Relaxed surfaces of CdMg3S4 (Pm-3m)

Miller indices refer to the conventional cell with roughly a = 5.2 Å. A slab's termination, or an adsorbate's site, needn't be the most stable one. Unless it was free, the lattice is the bulk crystal's, which may come from another functional.

A (100) slab (3 Cd, 9 Mg and 12 S atoms), relaxed in r2SCAN+rVV10 with the first 8 atoms held:
24
Lattice="5.2683 0 0 0 5.2683 0 0 0 27.5507" pbc="T T F"
S 0 0 12.458
Mg 2.634 0 12.458
Mg 0 2.634 12.458
S 2.634 2.634 12.458
Cd 0 0 15.092
S 2.634 0 15.092
S 0 2.634 15.092
Mg 2.634 2.634 15.092
S 0 0 7.02
S 2.634 2.634 7.225
Mg 2.634 0 7.347
Mg 0 2.634 7.347
Cd 0 0 9.724
Mg 2.634 2.634 9.828
S 2.634 0 9.861
S 0 2.634 9.861
S 0 0 17.74
S 2.634 2.634 17.683
Mg 2.634 0 17.762
Mg 0 2.634 17.762
Mg 2.634 2.634 20.177
Cd 0 0 20.374
S 2.634 0 20.402
S 0 2.634 20.402

A (110) slab (3 Cd, 9 Mg and 12 S atoms), relaxed in r2SCAN+rVV10:
24
Lattice="5.2683 0 0 0 7.4505 0 0 0 25.5557" pbc="T T F"
S 0 1.701 7.18
Mg 2.634 1.804 7.571
Cd 0 3.588 8.962
S 2.634 3.756 9.031
S 2.634 0.014 9.166
Mg 0 0.192 9.207
S 0 5.578 10.782
Mg 2.634 1.901 10.938
Mg 2.634 5.589 10.866
S 0 1.923 11.014
Mg 0 3.797 12.778
S 2.634 3.793 12.778
Cd 0 7.39 12.778
S 2.634 7.436 12.778
S 0 1.923 14.541
Mg 2.634 1.901 14.618
Mg 2.634 5.589 14.69
S 0 5.578 14.774
Mg 0 0.192 16.349
S 2.634 0.014 16.389
S 2.634 3.756 16.525
Cd 0 3.588 16.594
Mg 2.634 1.804 17.985
S 0 1.701 18.376

A (310) slab (7 Cd, 21 Mg and 28 S atoms), relaxed in r2SCAN+rVV10 with the first 20 atoms held:
56
Lattice="5.2683 0 0 0 16.6598 0 0 0 27.7078" pbc="T T F"
Cd 0 1.666 12.188
S 2.634 1.666 12.188
Mg 0 9.996 12.188
S 2.634 9.996 12.188
S 0 7.497 13.021
Mg 2.634 7.497 13.021
S 0 15.827 13.021
Mg 2.634 15.827 13.021
Mg 0 4.998 13.854
S 2.634 4.998 13.854
Cd 0 13.328 13.854
S 2.634 13.328 13.854
S 0 2.499 14.687
Mg 2.634 2.499 14.687
S 0 10.829 14.687
Mg 2.634 10.829 14.687
Mg 0 0 15.52
S 2.634 0 15.52
Cd 0 8.33 15.52
S 2.634 8.33 15.52
Cd 0 16.465 7.321
S 2.634 16.498 7.253
S 0 13.995 8.01
Mg 2.634 14.115 8.198
S 2.634 11.574 8.807
Cd 0 11.554 8.861
Mg 2.634 0.532 9.707
S 0 0.72 9.699
S 0 9.103 9.66
Mg 2.634 9.167 9.838
Cd 0 6.639 10.524
S 2.634 6.656 10.475
Mg 0 14.92 10.503
S 2.634 14.875 10.62
S 0 4.193 11.349
Mg 2.634 12.402 11.303
S 0 12.446 11.366
Mg 2.634 4.285 11.511
Mg 2.634 14.034 16.217
S 0 5.825 16.291
Mg 2.634 5.902 16.356
S 0 14.142 16.464
Mg 0 11.632 17.049
S 2.634 3.435 17.078
S 2.634 11.647 17.179
Cd 0 3.344 17.255
Mg 2.634 9.169 17.884
S 0 0.804 18.033
Mg 2.634 1.108 18.003
S 0 9.252 18.146
Mg 0 6.743 18.639
S 2.634 6.745 18.799
Mg 2.634 4.271 19.507
S 0 4.45 19.782
Mg 0 2.029 20.154
S 2.634 1.903 20.392

A (210) slab (5 Cd, 15 Mg and 20 S atoms), relaxed in r2SCAN+rVV10 with the first 16 atoms held:
40
Lattice="5.2683 0 0 0 11.7803 0 0 0 24.9822" pbc="T T F"
Cd 0 2.356 10.724
S 2.634 2.356 10.724
S 0 8.246 10.724
Mg 2.634 8.246 10.724
S 0 0 11.902
Mg 2.634 0 11.902
Mg 0 5.89 11.902
S 2.634 5.89 11.902
S 0 3.534 13.08
Mg 2.634 3.534 13.08
Cd 0 9.424 13.08
S 2.634 9.424 13.08
Mg 0 1.178 14.258
S 2.634 1.178 14.258
S 0 7.068 14.258
Mg 2.634 7.068 14.258
S 0 9.411 7.094
S 2.634 3.402 7.19
Mg 0 3.314 7.487
Mg 2.634 9.253 7.466
S 0 1.073 8.332
Cd 0 7.181 8.313
S 2.634 7.039 8.401
Mg 2.634 1.295 8.487
Mg 2.634 4.684 9.398
Mg 0 10.554 9.416
S 0 4.792 9.458
S 2.634 10.656 9.494
S 2.634 4.673 15.572
S 0 10.588 15.564
Mg 2.634 10.677 15.602
Cd 0 4.818 15.724
Mg 2.634 2.233 16.491
Mg 0 8.192 16.473
S 2.634 8.324 16.51
S 0 2.367 16.563
Mg 2.634 6.187 17.564
Cd 0 0.153 17.787
S 2.634 0.164 17.886
S 0 6.204 17.97
